Relaxed structures: I41/amd Sn(101) on Fm-3m GdSb(100)

5 cells of Sn(101) on 5 of GdSb(100), with [1-1-1] along [011]; the film is strained by +3.6% and −3.5% in the plane and +0.5% along its normal. The learned potential PET-MAD placed the film on the substrate, for up to three pairs of terminations. DFT then relaxed up to 6 Å on each side of the interface, with the rest of the substrate held and the rest of the film rigid, and the same atoms of each slab alone.

The interface (Gd20Sb20Sn50), relaxed in r2SCAN+rVV10:
90
Lattice="4.4039 0 0 0 22.0194 0 0 0 38.4" pbc="T T F"
Sb 4.401 0.007 7.206
Sb 4.401 4.411 7.206
Sb 4.401 8.815 7.206
Sb 4.401 13.219 7.206
Sb 4.401 17.623 7.206
Gd 2.198 2.21 7.449
Gd 2.198 6.614 7.449
Gd 2.198 11.018 7.449
Gd 2.198 15.422 7.449
Gd 2.198 19.826 7.449
Gd 0.002 0.006 10.357
Sb 2.201 2.208 10.435
Gd 0.002 4.41 10.357
Sb 2.201 6.612 10.435
Gd 0.002 8.814 10.357
Sb 2.201 11.016 10.435
Gd 0.002 13.218 10.357
Sb 2.201 15.42 10.435
Gd 0.002 17.622 10.357
Sb 2.201 19.824 10.435
Sb 0.016 13.229 13.445
Sb 0.005 0.023 13.526
Gd 2.192 2.226 13.512
Sb 4.392 4.417 13.514
Gd 2.186 6.621 13.527
Sb 4.397 8.81 13.468
Gd 2.214 11.02 13.495
Gd 2.228 15.44 13.479
Sb 0.021 17.639 13.507
Gd 2.216 19.844 13.486
Gd 4.396 8.859 16.515
Gd 0.026 13.164 16.467
Gd 0 4.429 16.599
Sb 2.193 10.998 16.605
Sb 2.224 15.343 16.595
Gd 0.052 17.537 16.6
Sb 2.266 19.741 16.597
Gd 0.043 21.967 16.63
Sb 2.261 2.155 16.657
Sb 2.208 6.607 16.698
Sn 3.959 11.738 19.25
Sn 0.578 7.319 19.276
Sn 1.403 2.932 19.352
Sn 2.884 16.174 19.352
Sn 2.15 20.597 19.366
Sn 4.375 0.412 20.035
Sn 3.608 4.806 20.036
Sn 0.75 18.026 20.028
Sn 2.746 9.206 20.142
Sn 1.807 13.528 20.194
Sn 0.861 10.787 21.95
Sn 1.773 6.377 21.954
Sn 4.348 15.097 22.002
Sn 2.623 1.904 22.058
Sn 3.433 19.442 22.054
Sn 0.367 3.841 22.747
Sn 3.946 8.228 22.821
Sn 1.17 21.383 22.773
Sn 3.048 12.553 22.943
Sn 2.111 16.916 22.922
Sn 3.831 0.865 24.783
Sn 2.95 5.268 24.783
Sn 2.07 9.672 24.783
Sn 1.189 14.076 24.783
Sn 0.308 18.48 24.783
Sn 1.609 2.727 25.732
Sn 0.728 7.13 25.732
Sn 4.252 11.534 25.732
Sn 3.371 15.938 25.732
Sn 2.49 20.342 25.732
Sn 4.164 4.22 27.592
Sn 3.283 8.624 27.592
Sn 2.402 13.028 27.592
Sn 1.521 17.432 27.592
Sn 0.64 21.836 27.592
Sn 2.823 1.679 28.588
Sn 1.942 6.082 28.588
Sn 1.061 10.486 28.588
Sn 0.18 14.89 28.588
Sn 3.704 19.294 28.588
Sn 0.849 3.298 30.364
Sn 4.372 7.702 30.364
Sn 3.491 12.106 30.364
Sn 2.61 16.51 30.364
Sn 1.729 20.914 30.364
Sn 3.973 0.707 31.268
Sn 3.092 5.111 31.268
Sn 2.211 9.515 31.268
Sn 1.331 13.919 31.268
Sn 0.45 18.322 31.268

The strained slab of I41/amd Sn(101) alone (Sn50), relaxed in r2SCAN+rVV10:
50
Lattice="4.4039 0 0 0 22.0194 0 0 0 25.6" pbc="T T F"
Sn 1.454 2.887 6.739
Sn 0.573 7.29 6.739
Sn 4.096 11.694 6.739
Sn 3.215 16.098 6.739
Sn 2.335 20.502 6.739
Sn 0.172 0.298 7.659
Sn 3.696 4.702 7.659
Sn 2.815 9.106 7.659
Sn 1.934 13.51 7.659
Sn 1.053 17.914 7.659
Sn 2.601 1.902 9.411
Sn 1.72 6.306 9.411
Sn 0.839 10.709 9.411
Sn 4.362 15.113 9.411
Sn 3.482 19.517 9.411
Sn 0.371 3.764 10.453
Sn 3.894 8.168 10.453
Sn 3.014 12.572 10.453
Sn 2.133 16.976 10.453
Sn 1.252 21.379 10.453
Sn 3.805 0.87 12.323
Sn 2.924 5.274 12.323
Sn 2.043 9.677 12.323
Sn 1.162 14.081 12.323
Sn 0.282 18.485 12.323
Sn 1.583 2.732 13.272
Sn 0.702 7.136 13.272
Sn 4.225 11.539 13.272
Sn 3.344 15.943 13.272
Sn 2.463 20.347 13.272
Sn 4.137 4.225 15.133
Sn 3.256 8.629 15.133
Sn 2.376 13.033 15.133
Sn 1.495 17.437 15.133
Sn 0.614 21.841 15.133
Sn 2.796 1.684 16.129
Sn 1.915 6.088 16.129
Sn 1.035 10.492 16.129
Sn 0.154 14.895 16.129
Sn 3.677 19.299 16.129
Sn 0.822 3.303 17.905
Sn 4.345 7.707 17.905
Sn 3.465 12.111 17.905
Sn 2.584 16.515 17.905
Sn 1.703 20.919 17.905
Sn 3.946 0.712 18.808
Sn 3.066 5.116 18.808
Sn 2.185 9.52 18.808
Sn 1.304 13.924 18.808
Sn 0.423 18.328 18.808
